Relaxed surfaces of BaRuO3 (R-3m)

Miller indices refer to the conventional cell with roughly a = 5.8 Å, c = 36.8 Å. A slab's termination, or an adsorbate's site, needn't be the most stable one. Unless it was free, the lattice is the bulk crystal's, which may come from another functional.

A (1 0 -1 10) slab (20 Ba, 60 O and 20 Ru atoms), relaxed in r2SCAN with the first 37 atoms held:
100
Lattice="5.7622 0 0 0 20.7359 0 0 0 27.6156" pbc="T T F"
O 1.441 5.451 11.784
O 4.322 5.451 11.784
Ru 2.881 4.128 12.156
Ba 0 10.304 12.204
Ba 0 14.422 12.239
Ru 2.881 12.263 12.342
O 2.881 14.244 12.285
O 2.881 10.287 12.403
O 1.529 2.782 12.678
O 4.233 2.782 12.678
O 1.349 19.214 12.725
O 4.414 19.214 12.725
O 0 7.465 13.255
Ba 2.881 7.465 13.255
Ru 0 17.833 13.255
O 1.529 12.148 13.831
O 4.233 12.148 13.831
O 1.349 16.453 13.784
O 4.414 16.453 13.784
O 2.881 4.644 14.106
O 2.881 0.687 14.224
Ru 2.881 2.668 14.167
Ba 0 0.508 14.27
Ba 0 4.627 14.305
Ru 2.881 10.803 14.353
O 1.441 9.48 14.726
O 4.322 9.48 14.726
Ru 0 8.157 15.098
Ba 2.881 14.333 15.146
O 0 18.272 15.228
Ba 2.881 18.451 15.182
O 0 14.315 15.345
Ru 0 16.292 15.284
O 1.352 6.811 15.62
O 4.411 6.811 15.62
O 1.533 2.507 15.667
O 4.23 2.507 15.667
O 1.717 15.946 6.95
O 4.025 3.937 8.087
O 1.777 8.277 8.087
Ru 2.662 15.049 8.111
O 3.152 13.137 8.33
O 4.634 1.232 8.455
Ru 3.258 2.446 8.684
Ba 0.086 12.852 8.715
Ba 5.718 17.178 8.659
O 1.769 1.259 8.897
O 5.715 10.24 9.121
Ru 0.214 0.128 9.228
Ru 0.344 8.389 9.193
Ba 3.038 6.126 9.256
O 0.195 6.288 9.48
O 4.257 15.117 9.464
Ba 3.004 10.165 9.664
O 4.571 19.426 9.691
O 1.676 15.379 9.782
O 1.406 19.289 9.767
O 2.636 3.517 10.206
Ru 2.953 13.827 10.226
Ba 0.043 3.346 10.483
O 4.516 8.133 10.691
O 1.553 12.46 10.82
O 1.316 8.127 10.852
O 4.255 12.412 10.86
O 5.73 0.583 11.119
Ru 0.02 19.297 11.204
O 5.748 17.267 11.299
Ba 2.881 0.395 11.433
Ru 0.008 6.728 11.376
Ba 2.871 17.123 11.534
O 2.841 11.872 16.105
Ru 2.895 1.137 16.211
Ba 5.749 11.557 16.205
O 1.567 20.434 16.675
O 1.331 16.182 16.764
O 4.383 16.176 16.75
O 4.181 20.454 16.846
Ba 2.856 4.683 16.892
O 5.755 8.514 17.03
Ru 5.749 6.576 17.178
O 5.731 4.53 17.335
Ru 5.733 14.824 17.466
Ba 2.867 8.645 17.567
O 1.444 13.633 17.83
O 4.265 13.626 17.811
Ru 2.86 12.097 17.959
Ba 5.651 18.421 17.959
O 2.732 1.631 18.104
Ba 5.693 1.767 18.099
O 1.57 10.89 18.307
O 4.155 10.889 18.286
Ru 2.56 20.257 18.329
O 2.914 18.422 18.468
O 1.344 6.377 18.64
O 4.366 6.405 18.624
Ba 2.843 15.771 18.889
O 5.72 15.728 19.086
Ru 5.716 5.175 19.212
O 1.097 20.411 19.403
O 5.669 3.712 20.124

A (1 0 -1 10) slab (20 Ba, 60 O and 20 Ru atoms, net moment 6 μB), relaxed in r2SCAN with the first 37 atoms held:
100
Lattice="5.7622 0 0 0 20.7359 0 0 0 27.6156" pbc="T T F"
O 1.441 5.451 11.784
O 4.322 5.451 11.784
Ru 2.881 4.128 12.156
Ba 0 10.304 12.204
Ba 0 14.422 12.239
Ru 2.881 12.263 12.342
O 2.881 14.244 12.285
O 2.881 10.287 12.403
O 1.529 2.782 12.678
O 4.233 2.782 12.678
O 1.349 19.214 12.725
O 4.414 19.214 12.725
O 0 7.465 13.255
Ba 2.881 7.465 13.255
Ru 0 17.833 13.255
O 1.529 12.148 13.831
O 4.233 12.148 13.831
O 1.349 16.453 13.784
O 4.414 16.453 13.784
O 2.881 4.644 14.106
O 2.881 0.687 14.224
Ru 2.881 2.668 14.167
Ba 0 0.508 14.27
Ba 0 4.627 14.305
Ru 2.881 10.803 14.353
O 1.441 9.48 14.726
O 4.322 9.48 14.726
Ru 0 8.157 15.098
Ba 2.881 14.333 15.146
O 0 18.272 15.228
Ba 2.881 18.451 15.182
O 0 14.315 15.345
Ru 0 16.292 15.284
O 1.352 6.811 15.62
O 4.411 6.811 15.62
O 1.533 2.507 15.667
O 4.23 2.507 15.667
O 1.724 15.976 6.939
O 1.778 8.293 8.082
Ru 2.65 15.061 8.099
O 4.122 3.956 8.164
O 3.137 13.149 8.307
O 4.551 1.243 8.394
Ru 3.198 2.511 8.685
Ba 0.082 12.845 8.704
Ba 5.707 17.195 8.671
O 1.679 1.301 8.879
Ru 0.149 0.185 9.143
O 5.714 10.261 9.099
Ru 0.346 8.405 9.193
Ba 3.05 6.155 9.259
O 4.242 15.126 9.427
O 0.205 6.312 9.484
Ba 3.009 10.156 9.65
O 4.586 19.478 9.632
O 1.661 15.371 9.767
O 1.361 19.342 9.82
O 2.624 3.548 10.231
Ru 2.953 13.832 10.206
Ba 0.027 3.378 10.471
O 4.511 8.158 10.673
O 1.325 8.152 10.847
O 1.567 12.456 10.816
O 4.242 12.42 10.853
O 0.023 0.535 11.045
Ru 0.007 19.236 11.225
O 5.699 17.196 11.302
Ba 2.902 0.371 11.39
Ru 0.009 6.747 11.372
Ba 2.85 17.097 11.573
O 2.849 11.871 16.097
Ru 2.898 1.13 16.215
Ba 5.752 11.547 16.189
O 1.551 20.429 16.665
O 1.325 16.174 16.788
O 4.405 16.16 16.754
Ba 2.859 4.712 16.889
O 4.198 20.457 16.856
O 5.752 8.513 17.028
Ru 5.748 6.576 17.174
O 5.732 4.526 17.331
Ru 5.743 14.799 17.487
Ba 2.868 8.635 17.558
O 1.456 13.616 17.841
O 4.268 13.612 17.821
Ru 2.865 12.082 17.956
Ba 5.659 18.397 17.955
O 2.756 1.627 18.122
Ba 5.708 1.79 18.085
O 1.574 10.875 18.297
O 4.161 10.874 18.277
Ru 2.57 20.282 18.289
O 2.917 18.445 18.448
O 1.341 6.379 18.637
O 4.364 6.406 18.626
Ba 2.849 15.762 18.887
O 5.718 15.715 19.102
Ru 5.714 5.175 19.208
O 1.111 20.404 19.373
O 5.67 3.706 20.116

A (1 1 -2 18) slab (40 Ba, 120 O and 40 Ru atoms, net moment 2 μB), relaxed in r2SCAN with the first 75 atoms held:
200
Lattice="9.9773 0 0 3.2086 21.1748 0 0 0 29.0906" pbc="T T F"
O 8.284 5.119 12.037
O 10.539 13.903 12.136
Ba 3.178 5.202 12.154
Ru 4.772 15.853 12.244
O 3.923 17.653 12.295
O 8.912 17.653 12.295
Ru 3.074 19.454 12.346
Ba 1.46 8.93 12.436
O 4.075 0.229 12.454
O 9.064 0.084 12.557
O 6.331 9.013 12.552
Ru 4.861 2.066 12.71
Ba 3.101 12.668 12.731
O 0.627 4.072 12.892
O 8.193 12.767 12.871
O 5.616 3.922 12.998
Ru 9.802 5.89 13.127
O 6.417 16.477 13.127
Ba 11.406 16.477 13.127
O 4.01 7.858 13.256
O 8.999 7.708 13.362
O 4.641 20.187 13.383
Ru 4.765 9.714 13.543
Ba 9.733 20.286 13.522
O 3.295 2.767 13.701
O 10.539 11.696 13.697
Ba 8.166 2.85 13.818
O 5.551 11.551 13.8
Ru 9.76 13.501 13.908
O 3.923 15.301 13.959
O 8.912 15.301 13.959
Ru 8.063 17.102 14.01
Ba 6.448 6.578 14.1
O 12.273 19.052 14.118
O 1.342 6.661 14.216
O 7.284 18.907 14.22
Ba 8.09 10.316 14.395
Ru 13.059 20.889 14.374
O 3.205 10.415 14.535
O 5.616 1.72 14.556
O 0.627 1.57 14.662
Ru 4.813 3.538 14.791
Ba 6.417 14.125 14.791
O 11.406 14.125 14.791
O 8.999 5.506 14.919
O 4.01 5.356 15.026
O 9.63 17.835 15.046
Ru 9.753 7.362 15.207
Ba 4.745 17.934 15.186
O 8.284 0.415 15.365
O 5.551 9.344 15.361
Ba 3.178 0.498 15.482
O 10.539 9.199 15.464
Ru 4.772 11.149 15.572
O 3.923 12.949 15.623
O 8.912 12.949 15.623
Ru 3.074 14.75 15.673
Ba 1.46 4.226 15.764
O 7.284 16.7 15.782
O 6.331 4.309 15.88
O 12.273 16.555 15.884
Ru 8.07 18.537 16.038
Ba 3.101 7.964 16.059
O 8.193 8.063 16.199
O 3.836 20.543 16.22
O 8.824 20.392 16.326
Ru 9.802 1.186 16.455
O 6.417 11.773 16.455
Ba 11.406 11.773 16.455
O 4.01 3.154 16.583
O 8.999 3.004 16.69
O 4.641 15.483 16.71
Ru 4.765 5.01 16.871
Ba 9.733 15.582 16.85
O 10.539 6.992 17.025
O 4.363 11.641 7.018
O 0.989 3.254 7.37
O 9.916 15.538 7.487
Ru 4.679 13.042 7.97
O 10.81 11.228 8.232
O 3.776 14.715 8.251
Ba 3.416 2.561 8.376
O 3.794 5.471 8.486
Ru 9.642 16.935 8.466
O 5.116 18.96 8.582
O 6.62 6.158 8.675
Ba 1.362 6.447 8.816
O 10.608 18.605 8.818
Ru 10.23 3.032 8.976
O 8.163 9.963 8.987
O 6.21 13.584 9.027
O 5.941 1.394 9.125
Ba 3.073 10.049 9.084
O 9.295 4.809 9.166
Ru 5.003 6.566 9.228
Ba 11.252 13.679 9.186
Ru 5.094 20.585 9.234
O 3.602 0.077 9.34
O 1.156 1.22 9.273
Ba 3.185 17.402 9.516
O 8.198 17.637 9.517
Ru 9.767 10.564 9.597
O 5.539 8.478 9.689
O 10.64 8.851 9.687
O 3.915 12.496 9.713
Ba 8.196 0.129 9.949
Ru 4.704 14.353 10.043
O 1.608 3.849 10.094
O 9.013 12.464 10.085
O 10.462 16.334 10.166
Ba 6.691 3.842 10.333
O 3.316 7.421 10.329
O 5.473 16.164 10.449
O 3.692 19.966 10.507
Ru 5.032 0.712 10.631
O 9.053 2.578 10.61
Ba 8.102 7.768 10.562
Ru 9.78 18.252 10.567
Ba 6.598 11.34 10.748
O 4.127 2.53 10.885
O 11.318 11.397 10.93
O 9.188 20.106 10.852
Ru 9.871 4.393 11.015
O 5.567 6.446 11.133
Ba 8.007 15.091 11.092
O 3.244 15.116 11.159
O 10.625 6.257 11.363
Ru 4.762 8.256 11.462
O 11.46 18.697 11.489
O 9.002 10.245 11.59
Ba 6.531 18.919 11.598
O 3.993 10.094 11.691
O 6.504 1.443 11.825
Ru 9.763 12.07 11.888
O 5.522 14.063 11.902
Ba 1.511 1.551 12.016
Ba 11.378 19.154 16.861
O 6.485 19.244 17.04
O 5.612 6.761 17.189
Ru 9.744 8.815 17.241
Ba 6.455 1.756 17.316
O 8.865 10.588 17.336
O 3.888 10.685 17.327
Ru 8.103 12.418 17.356
O 2.292 14.334 17.466
O 1.315 2.002 17.577
Ba 8.07 5.472 17.561
O 7.401 14.25 17.698
Ru 3.047 16.214 17.737
O 3.156 5.649 17.794
O 8.831 18.132 17.881
Ba 6.264 9.365 18.013
O 3.77 18.091 17.996
O 11.354 9.573 18.116
Ru 8.042 19.994 18.108
O 8.984 0.775 18.251
O 3.996 0.545 18.445
O 9.641 13.166 18.45
Ba 4.839 13.151 18.472
Ru 9.689 2.631 18.637
O 5.426 4.562 18.651
O 3.74 8.201 18.703
Ba 6.245 16.831 18.78
O 11.453 16.976 18.795
Ba 4.789 20.583 18.862
O 10.546 4.487 18.997
Ru 4.629 6.374 19.041
Ru 3.032 10.049 19.027
O 9.12 8.292 19.086
O 7.296 12.136 19.066
Ba 3.057 3.241 19.343
O 9.491 20.794 19.27
O 3.841 15.856 19.526
O 7.934 3.014 19.617
Ba 1.468 7.058 19.643
Ru 7.993 14.1 19.566
O 2.418 11.958 19.808
Ru 3.181 17.821 19.814
Ba 11.496 14.473 19.943
O 4.738 10.653 20.034
Ba 9.61 10.832 19.961
O 7.388 19.568 19.951
O 9.069 15.549 20.06
O 6.147 6.948 20.16
O 6.433 14.519 20.34
O 12.135 19.312 20.314
Ru 9.214 4.221 20.357
Ru 7.765 7.731 20.393
Ba 9.697 18.166 20.371
O 10.225 2.45 20.516
O 3.624 5.835 20.452
O 4.756 18.328 20.541
Ru 4.829 0.088 20.628
O 8.708 5.97 20.646
Ba 8.249 0.577 20.811
O 2.085 9.517 20.861
O 7.686 9.367 21.029
O 3.638 1.265 21.062
Ru 3.304 10.908 21.192
O 9.173 20.74 21.895

A (2 1 -3 10) slab (40 Ba, 120 O and 40 Ru atoms, net moment 0.9 μB), relaxed in r2SCAN with the first 84 atoms held:
200
Lattice="13.8942 0 0 2.4752 15.0409 0 0 0 30.0599" pbc="T T F"
O 9.961 3.496 12.171
O 8.5 12.344 12.191
O 7.338 4.952 12.299
O 12.742 3.499 12.507
Ru 7.033 11.019 12.507
Ba 13.98 11.019 12.507
O 4.252 2.046 12.715
O 1.629 3.502 12.843
O 5.566 9.695 12.822
O 8.558 9.761 12.927
O 2.941 11.146 12.946
Ru 9.221 5.174 13.004
O 9.888 0.583 13.085
Ba 7.222 2.179 13.071
Ru 14.074 2.188 13.128
Ba 10.951 8.201 13.093
O 12.721 0.744 13.348
O 13.958 8.264 13.348
O 1.659 0.905 13.61
Ba 3.072 8.328 13.603
Ba 6.801 14.35 13.625
Ru 13.843 14.341 13.568
O 11.082 5.383 13.749
Ru 4.801 11.354 13.691
O 5.465 6.768 13.768
O 8.457 6.834 13.873
O 12.393 13.027 13.853
O 9.771 14.483 13.981
Ru 6.99 5.51 14.189
Ba 13.937 5.51 14.189
O 15.175 13.03 14.189
O 6.684 11.577 14.397
O 5.523 4.185 14.504
O 4.062 13.033 14.525
O 8.515 4.252 14.609
O 2.898 5.637 14.628
Ru 11.654 14.706 14.687
Ba 10.908 2.691 14.775
O 12.32 10.114 14.768
Ru 2.612 11.719 14.81
Ba 9.654 11.711 14.753
O 13.916 2.755 15.03
O 15.153 10.275 15.03
Ru 13.8 8.831 15.25
Ba 3.029 2.819 15.285
Ba 6.758 8.84 15.307
O 4.092 10.436 15.292
Ru 4.758 5.845 15.373
O 13.514 14.914 15.431
O 5.422 1.258 15.451
O 12.35 7.517 15.535
O 8.414 1.324 15.556
O 9.728 8.973 15.663
Ba 0 0 15.871
Ru 6.947 0 15.871
O 1.238 7.52 15.871
O 6.641 6.068 16.079
O 4.019 7.523 16.207
O 7.955 13.717 16.186
O 2.855 0.127 16.311
O 10.947 13.783 16.292
O 12.277 4.605 16.45
Ba 9.611 6.201 16.435
Ru 11.611 9.196 16.369
Ru 2.569 6.21 16.492
Ba 13.341 12.222 16.457
O 1.216 4.766 16.712
O 2.454 12.286 16.712
Ru 13.757 3.322 16.932
Ba 6.715 3.33 16.989
O 4.049 4.927 16.974
Ba 5.461 12.35 16.967
Ru 4.716 0.335 17.055
O 13.471 9.404 17.114
O 7.855 10.789 17.133
O 12.308 2.008 17.217
O 10.846 10.856 17.238
O 9.685 3.464 17.345
O 1.195 2.011 17.553
Ba 2.432 9.531 17.553
Ru 9.38 9.531 17.553
O 6.599 0.558 17.761
O 3.976 2.014 17.889
O 7.913 8.207 17.869
O 14.992 12.531 7.882
O 7.89 1.915 8.057
Ba 4.622 3.561 8.429
O 9.816 14.5 8.448
Ru 8.991 0.335 8.649
O 4.455 12.518 8.717
O 3.294 8.283 8.809
Ba 14.84 9.811 8.805
Ru 2.741 12.966 8.767
O 12.957 14.377 8.926
O 4.996 0.925 8.981
O 6.152 5.523 9.143
O 6.091 8.329 9.08
Ru 4.93 6.95 9.206
O 3.285 5.573 9.377
O 15.751 14.521 9.428
Ru 6.908 1.079 9.523
Ba 11.559 7.026 9.468
O 14.467 7.046 9.493
Ru 14.32 13.148 9.67
O 12.996 11.634 9.818
Ba 7.403 13.244 9.771
Ba 8.392 4.058 9.912
O 10.018 11.79 9.858
O 11.739 4.334 10.009
Ru 2.482 7.235 10.203
O 2.008 11.876 10.226
O 8.851 1.335 10.307
Ru 11.534 10.498 10.261
O 3.099 2.783 10.389
Ba 14.565 4.336 10.405
O 10.132 9.067 10.409
Ba 4.535 10.222 10.353
O 6.17 2.697 10.508
O 12.91 9.003 10.52
O 7.409 10.532 10.627
Ru 4.586 1.439 10.844
Ba 11.568 1.457 10.932
O 4.354 7.379 11.004
O 1.782 8.941 11.141
O 3.135 0.125 11.191
O 6.115 0.177 11.179
O 0.468 1.651 11.269
O 9.872 6.084 11.288
Ru 9.311 10.698 11.284
Ru 14.196 7.679 11.406
Ba 7.322 7.775 11.455
Ba 10.984 13.712 11.513
O 13.977 13.783 11.62
O 12.731 6.361 11.663
Ru 11.401 4.806 11.843
O 1.774 6.366 11.881
Ru 2.386 1.806 11.964
Ba 3.11 13.884 12.001
Ba 4.187 4.822 12.118
O 11.17 10.871 12.122
O 5.498 12.28 12.059
Ba 9.723 0.698 17.975
O 10.912 8.277 17.999
O 5.302 9.608 18.011
Ru 11.556 3.696 18.102
Ba 13.301 6.645 18.066
Ru 2.527 0.718 18.216
O 14.672 14.162 18.201
O 2.28 6.803 18.385
O 3.628 14.272 18.361
Ru 2.267 12.856 18.589
Ba 5.342 6.89 18.661
Ba 9.051 12.75 18.675
O 6.531 14.478 18.749
O 13.46 3.826 18.801
O 7.878 5.304 18.833
Ru 7.103 9.867 18.79
O 10.866 5.353 18.873
O 14.703 11.577 18.939
O 3.647 11.568 19.049
O 12.099 13.153 19.038
Ru 9.389 4.049 19.227
Ba 2.349 4.001 19.279
O 9.011 10.022 19.431
O 7.837 2.749 19.56
O 5.196 4.144 19.647
O 6.416 11.553 19.603
Ba 13.268 1.164 19.675
O 10.844 2.719 19.706
Ba 11.978 10.262 19.719
O 14.418 8.636 19.887
Ru 4.905 10.21 19.924
Ru 13.96 13.267 19.868
O 2.18 1.174 20.024
O 3.35 8.903 19.998
Ba 5.526 1.43 20.179
Ru 2.197 7.361 20.334
O 6.375 8.915 20.315
Ba 8.797 7.322 20.366
Ru 7.055 4.398 20.466
O 15.914 13.422 20.485
Ba 4.855 13.446 20.647
O 14.703 5.971 20.676
O 3.664 6.227 20.709
O 13.161 14.95 20.686
Ru 11.559 13.549 20.839
O 10.304 14.941 20.856
O 10.417 12.152 20.963
O 8.927 4.594 21.089
O 6.397 6.027 21.207
Ba 1.821 10.676 21.34
O 13.189 12.236 21.279
Ru 4.801 4.734 21.437
Ru 13.802 7.515 21.355
O 12.114 8.015 21.436
O 4.409 10.973 21.528
Ba 9.278 1.942 21.643
O 6.224 3.364 21.929
O 3.408 3.814 21.974
O 1.633 7.933 22.129
